Relaxed structures from a DFT study of the Σ5 (210)[001] symmetric tilt grain boundary in L12 Al3Sc

They can include metastable forms and reference structures, such as a clean host or a free molecule. Learned potentials proposed many of the starting structures, and made any amorphous part.

One form of the boundary (Al3Sc), relaxed in r2SCAN:
{"group": "Pbam", "cell": {"a": 9.138, "b": 26.415, "c": 4.087}, "sites": [["Al", "2d", 0, 0.5, 0.5], ["Al", "4g", 0.0013, 0.677, 0], ["Al", "4g", 0.1027, 0.105, 0], ["Al", "4g", 0.2, 0.4661, 0], ["Al", "4h", 0.0074, 0.1647, 0.5], ["Al", "4h", 0.0814, 0.7418, 0.5], ["Al", "4h", 0.1002, 0.3971, 0.5], ["Al", "4h", 0.1016, 0.9322, 0.5], ["Al", "4h", 0.1898, 0.2978, 0.5], ["Al", "4h", 0.1997, 0.6417, 0.5], ["Al", "4h", 0.2004, 0.0362, 0.5], ["Sc", "2a", 0, 0, 0], ["Sc", "4g", 0.0983, 0.5704, 0], ["Sc", "4g", 0.1782, 0.217, 0], ["Sc", "4g", 0.2002, 0.8627, 0]]}

One form of the boundary (Al3Sc), relaxed in r2SCAN:
{"group": "Pmc2_1", "cell": {"a": 4.087, "b": 9.138, "c": 26.348}, "sites": [["Al", "2a", 0, 0.0214, 0.4834], ["Al", "2a", 0, 0.1755, 0.1219], ["Al", "2a", 0, 0.1798, 0.782], ["Al", "2a", 0, 0.216, 0.6885], ["Al", "2a", 0, 0.2199, 0.3421], ["Al", "2a", 0, 0.3802, 0.914], ["Al", "2a", 0, 0.4222, 0.554], ["Al", "2b", 0.5, 0.0186, 0.31], ["Al", "2b", 0.5, 0.0219, 0.6576], ["Al", "2b", 0.5, 0.0794, 0.0537], ["Al", "2b", 0.5, 0.1218, 0.413], ["Al", "2b", 0.5, 0.1807, 0.949], ["Al", "2b", 0.5, 0.2225, 0.5181], ["Al", "2b", 0.5, 0.2648, 0.1814], ["Al", "2b", 0.5, 0.2818, 0.8443], ["Al", "2b", 0.5, 0.3167, 0.2759], ["Al", "2b", 0.5, 0.3223, 0.625], ["Al", "2b", 0.5, 0.3827, 0.0874], ["Al", "2b", 0.5, 0.3976, 0.7339], ["Al", "2b", 0.5, 0.4217, 0.3788], ["Al", "2b", 0.5, 0.4795, 0.9833], ["Sc", "2a", 0, 0.0788, 0.8808], ["Sc", "2a", 0, 0.1015, 0.2334], ["Sc", "2a", 0, 0.1229, 0.5864], ["Sc", "2a", 0, 0.2791, 0.0184], ["Sc", "2a", 0, 0.3206, 0.448], ["Sc", "2a", 0, 0.4755, 0.1606], ["Sc", "2a", 0, 0.4807, 0.8092]]}

One form of the boundary (84 Al and 28 Sc atoms), relaxed in r2SCAN:
112
Lattice="8.1732 0 0 4.0866 9.1379 0 0 0 26.3722" pbc="T T T"
Al 4.161 2.389 0.434
Al 8.235 2.385 0.439
Sc 6.196 6.969 0.424
Sc 10.285 6.961 0.426
Al 2.107 0.568 1.348
Al 6.199 0.559 1.352
Al 4.157 5.138 1.375
Al 8.236 5.135 1.382
Al 4.146 7.908 2.221
Al 8.243 7.907 2.23
Sc 2.108 3.298 2.264
Sc 6.207 3.287 2.273
Al 4.179 1.47 3.196
Al 8.241 1.494 3.214
Al 6.205 6.017 3.175
Al 10.261 6.024 3.174
Al 4.175 4.223 4.117
Sc 6.151 8.782 4.096
Sc 10.322 8.779 4.148
Al 8.227 4.209 4.213
Al 4.151 6.857 4.709
Al 8.21 6.893 4.749
Al 2.188 2.415 4.983
Al 6.232 2.407 5.103
Al 4.101 0.581 5.825
Al 8.276 0.908 6.033
Sc 10.287 5.454 6.123
Sc 6.107 5.407 6.151
Al 4.331 3.099 6.74
Al 8.161 7.49 7.246
Al 4.044 7.609 7.158
Al 1.687 3.022 7.408
Sc 6.029 0.464 7.962
Sc 2.045 0.31 8.056
Al 8.124 4.873 8.168
Al 3.999 5.073 8.291
Al 6.091 6.716 8.957
Al 10.146 6.766 8.968
Al 8.086 2.114 9.112
Al 3.967 2.131 9.193
Sc 6.049 3.99 9.947
Al 4.02 8.558 9.89
Al 8.132 8.571 9.925
Sc 1.964 4.013 10.035
Al 6.065 1.251 10.833
Al 1.951 1.236 10.869
Al 4.023 5.829 10.917
Al 8.105 5.826 10.854
Al 4.02 3.087 11.813
Al 8.094 3.083 11.795
Sc 6.067 7.643 11.755
Sc 10.153 7.654 11.765
Al 4.016 0.342 12.68
Al 8.109 0.34 12.672
Al 6.066 4.915 12.708
Al 10.14 4.919 12.72
Sc 1.975 2.177 13.612
Sc 6.064 2.169 13.61
Al 8.099 6.749 13.62
Al 4.025 6.753 13.625
Al 6.061 8.579 14.538
Al 10.153 8.57 14.534
Al 4.024 4.003 14.568
Al 8.102 3.999 14.561
Al 4.017 1.231 15.416
Al 8.114 1.23 15.407
Sc 10.151 5.84 15.45
Sc 6.053 5.851 15.459
Al 1.998 3.113 16.36
Al 6.055 3.121 16.361
Al 4.018 7.644 16.4
Al 8.081 7.668 16.383
Sc 1.938 0.359 17.334
Sc 6.108 0.356 17.282
Al 8.085 4.915 17.303
Al 4.033 4.928 17.399
Al 4.05 2.245 17.936
Al 8.109 2.281 17.895
Al 10.072 6.723 18.169
Al 6.028 6.731 18.289
Al 8.159 8.557 19.011
Al 3.984 8.23 19.219
Sc 1.973 3.684 19.309
Sc 6.153 3.731 19.337
Al 7.928 6.039 19.926
Al 8.216 1.529 20.344
Al 4.099 1.648 20.432
Al 10.573 6.116 20.594
Sc 6.231 8.673 21.149
Sc 10.215 8.828 21.242
Al 4.136 4.265 21.354
Al 8.261 4.065 21.477
Al 6.169 2.422 22.143
Al 2.114 2.372 22.154
Al 4.174 7.024 22.298
Al 8.293 7.007 22.379
Al 4.128 0.567 23.111
Al 8.24 0.58 23.076
Sc 6.211 5.148 23.133
Sc 10.295 5.125 23.221
Al 4.154 3.312 24.04
Al 6.195 7.887 24.019
Al 8.237 3.309 24.103
Al 10.309 7.901 24.055
Sc 6.192 1.495 24.941
Sc 2.107 1.484 24.951
Al 4.165 6.054 24.981
Al 8.24 6.051 24.999
Al 2.12 4.218 25.906
Al 6.194 4.223 25.894
Al 4.151 8.798 25.858
Al 8.244 8.796 25.866

One form of the boundary (Al3Sc), relaxed in r2SCAN:
{"group": "Pmn2_1", "cell": {"a": 4.087, "b": 9.138, "c": 26.236}, "sites": [["Al", "2a", 0, 0.0814, 0.7777], ["Al", "2a", 0, 0.0909, 0.1251], ["Al", "2a", 0, 0.116, 0.304], ["Al", "2a", 0, 0.1214, 0.6596], ["Al", "2a", 0, 0.1848, 0.019], ["Al", "2a", 0, 0.2856, 0.914], ["Al", "2a", 0, 0.3119, 0.5155], ["Al", "2a", 0, 0.3856, 0.8102], ["Al", "2a", 0, 0.3861, 0.1585], ["Al", "2a", 0, 0.4851, 0.0515], ["Al", "2a", 0, 0.4921, 0.7152], ["Al", "2a", 0, 0.5146, 0.3774], ["Al", "2a", 0, 0.5867, 0.9468], ["Al", "2a", 0, 0.6823, 0.1938], ["Al", "2a", 0, 0.6928, 0.8408], ["Al", "2a", 0, 0.7156, 0.5903], ["Al", "2a", 0, 0.7874, 0.0872], ["Al", "2a", 0, 0.8865, 0.9828], ["Al", "2a", 0, 0.9148, 0.4486], ["Al", "2a", 0, 0.9654, 0.2198], ["Al", "2a", 0, 0.9863, 0.8785], ["Sc", "2a", 0, 0.015, 0.5542], ["Sc", "2a", 0, 0.2125, 0.411], ["Sc", "2a", 0, 0.4098, 0.6158], ["Sc", "2a", 0, 0.4162, 0.2756], ["Sc", "2a", 0, 0.6146, 0.4835], ["Sc", "2a", 0, 0.8122, 0.703], ["Sc", "2a", 0, 0.8132, 0.3436]]}

The boundary's supercell (126 Al and 42 Sc atoms), relaxed in r2SCAN:
168
Lattice="12.2598 0 0 0 9.1379 0 0 0 26.415" pbc="T T T"
Al 0 0.456 0.432
Al 4.087 0.457 0.432
Al 8.173 0.456 0.432
Al 2.043 5.026 0.489
Al 6.13 5.026 0.489
Al 10.217 5.026 0.49
Al 2.043 7.784 1.323
Al 6.13 7.784 1.323
Al 10.216 7.784 1.323
Sc 0 3.186 1.391
Sc 4.087 3.186 1.391
Sc 8.173 3.186 1.391
Al 2.043 1.377 2.256
Al 6.13 1.377 2.256
Al 10.216 1.377 2.256
Al 0 5.917 2.307
Al 4.087 5.917 2.307
Al 8.173 5.917 2.307
Sc 0 8.686 3.166
Sc 4.087 8.686 3.166
Sc 8.173 8.686 3.166
Al 2.043 4.11 3.272
Al 6.13 4.11 3.272
Al 10.216 4.11 3.272
Al 2.043 6.789 3.88
Al 6.13 6.789 3.88
Al 10.216 6.789 3.88
Al 0 2.303 4.211
Al 4.087 2.303 4.211
Al 8.173 2.304 4.211
Al 2.043 0.56 4.871
Al 6.13 0.56 4.871
Al 10.216 0.56 4.871
Sc 0 5.231 5.264
Sc 4.086 5.231 5.264
Sc 8.173 5.231 5.264
Al 2.043 3.033 5.925
Al 6.129 3.034 5.925
Al 10.216 3.033 5.925
Al 2.043 7.602 6.344
Al 6.131 7.602 6.344
Al 10.217 7.602 6.344
Sc 0 0.661 7.006
Sc 4.087 0.66 7.007
Sc 8.173 0.66 7.006
Al 2.043 5.128 7.399
Al 6.13 5.128 7.399
Al 10.217 5.128 7.399
Al 0 6.872 8.06
Al 4.087 6.872 8.059
Al 8.173 6.872 8.059
Al 2.044 2.22 8.389
Al 6.13 2.22 8.389
Al 10.217 2.22 8.389
Al 2.043 8.678 8.998
Al 6.13 8.678 8.998
Al 10.217 8.678 8.998
Sc 0 4.116 9.104
Sc 4.087 4.117 9.104
Sc 8.173 4.117 9.104
Al 0 1.348 9.963
Al 4.087 1.348 9.963
Al 8.173 1.348 9.963
Al 2.043 5.945 10.014
Al 6.13 5.945 10.015
Al 10.217 5.945 10.014
Al 2.043 3.214 10.946
Al 6.13 3.215 10.947
Al 10.217 3.215 10.946
Sc 0 7.755 10.878
Sc 4.087 7.755 10.878
Sc 8.173 7.755 10.878
Al 2.043 0.457 11.781
Al 6.13 0.457 11.781
Al 10.217 0.457 11.781
Al 0 5.025 11.838
Al 4.087 5.025 11.838
Al 8.173 5.025 11.838
Sc 0 2.284 12.739
Sc 4.087 2.284 12.739
Sc 8.173 2.284 12.739
Al 2.043 6.853 12.739
Al 6.13 6.853 12.739
Al 10.217 6.853 12.739
Al 0 8.681 13.639
Al 4.087 8.681 13.639
Al 8.173 8.681 13.639
Al 2.043 4.112 13.697
Al 6.13 4.112 13.697
Al 10.217 4.112 13.697
Al 2.043 1.354 14.531
Al 6.13 1.354 14.531
Al 10.217 1.354 14.531
Sc 0 5.952 14.599
Sc 4.087 5.952 14.599
Sc 8.173 5.952 14.598
Al 0 3.221 15.514
Al 4.087 3.221 15.514
Al 8.173 3.221 15.514
Al 2.043 7.761 15.463
Al 6.13 7.761 15.463
Al 10.217 7.761 15.463
Sc 0 0.452 16.374
Sc 4.087 0.452 16.374
Sc 8.173 0.452 16.373
Al 2.044 5.028 16.479
Al 6.13 5.028 16.479
Al 10.217 5.028 16.479
Al 2.044 2.349 17.088
Al 6.13 2.349 17.088
Al 10.217 2.349 17.088
Al 0 6.835 17.418
Al 4.087 6.834 17.418
Al 8.173 6.835 17.418
Al 2.044 8.578 18.079
Al 6.13 8.578 18.079
Al 10.216 8.578 18.079
Sc 0 3.906 18.472
Sc 4.087 3.907 18.472
Sc 8.173 3.906 18.472
Al 2.044 6.104 19.133
Al 6.131 6.104 19.133
Al 10.217 6.105 19.133
Al 2.043 1.535 19.552
Al 6.129 1.536 19.551
Al 10.216 1.536 19.551
Sc 0 8.477 20.213
Sc 4.087 8.478 20.214
Sc 8.173 8.478 20.214
Al 2.043 4.01 20.607
Al 6.13 4.01 20.607
Al 10.217 4.01 20.607
Al 0 2.266 21.267
Al 4.086 2.266 21.267
Al 8.173 2.266 21.267
Al 2.043 6.918 21.597
Al 6.13 6.918 21.597
Al 10.216 6.918 21.597
Al 2.043 0.46 22.206
Al 6.13 0.46 22.205
Al 10.216 0.46 22.205
Sc 0 5.022 22.311
Sc 4.086 5.021 22.312
Sc 8.173 5.021 22.312
Al 2.043 3.193 23.222
Al 6.13 3.193 23.222
Al 10.216 3.193 23.222
Al 0 7.79 23.17
Al 4.087 7.79 23.171
Al 8.173 7.79 23.171
Sc 0 1.383 24.086
Sc 4.087 1.383 24.086
Sc 8.173 1.383 24.086
Al 2.043 5.923 24.154
Al 6.13 5.923 24.154
Al 10.217 5.924 24.154
Al 0 4.113 25.046
Al 4.087 4.113 25.046
Al 8.173 4.113 25.046
Al 2.043 8.681 24.988
Al 6.13 8.681 24.988
Al 10.216 8.681 24.988
Al 2.043 2.285 25.946
Al 6.13 2.285 25.946
Al 10.217 2.285 25.946
Sc 0 6.854 25.946
Sc 4.087 6.854 25.946
Sc 8.173 6.854 25.946

The cleaved cell (42 Al and 14 Sc atoms), relaxed in r2SCAN:
56
Lattice="4.0866 0 0 0 9.1379 0 0 0 39.415" pbc="T T F"
Al 2.044 7.712 6.748
Sc 0.001 0.457 7.527
Al 2.044 5.124 7.736
Al 0.001 6.807 8.373
Al 2.044 2.302 8.519
Al 2.044 8.65 9.376
Sc 0.001 4.118 9.492
Al 0.001 1.373 10.291
Al 2.044 5.957 10.384
Al 2.044 3.188 11.268
Sc 0.001 7.785 11.272
Al 2.044 0.471 12.16
Al 0.001 5.039 12.205
Sc 0.001 2.291 13.088
Al 2.044 6.863 13.113
Al 2.044 4.122 14.047
Al 0.001 8.69 14.019
Al 2.044 1.365 14.894
Sc 0.001 5.96 14.974
Al 2.044 7.78 15.835
Al 0.001 3.229 15.866
Sc 0.001 0.469 16.759
Al 2.044 5.037 16.845
Al 2.044 2.372 17.443
Al 0.001 6.84 17.785
Al 2.044 8.568 18.457
Sc 0.001 3.914 18.825
Al 2.044 6.105 19.514
Al 2.044 1.536 19.901
Sc 0.001 8.483 20.59
Al 2.044 3.999 20.958
Al 0.001 2.271 21.63
Al 2.044 6.941 21.972
Al 2.044 0.468 22.57
Sc 0.001 5.038 22.656
Al 0.001 7.798 23.549
Al 2.044 3.211 23.58
Sc 0.001 1.391 24.441
Al 2.044 5.934 24.521
Al 0.001 4.121 25.396
Al 2.044 8.691 25.368
Al 2.044 2.294 26.303
Sc 0.001 6.86 26.327
Al 0.001 0.47 27.21
Al 2.044 5.04 27.255
Sc 0.001 3.216 28.143
Al 2.044 7.757 28.147
Al 2.044 1.388 29.031
Al 0.001 5.942 29.124
Sc 0.001 8.687 29.923
Al 2.044 4.081 30.039
Al 2.044 6.871 30.896
Al 0.001 2.238 31.042
Al 2.044 0.555 31.679
Sc 0.001 5.026 31.888
Al 2.044 3.143 32.667
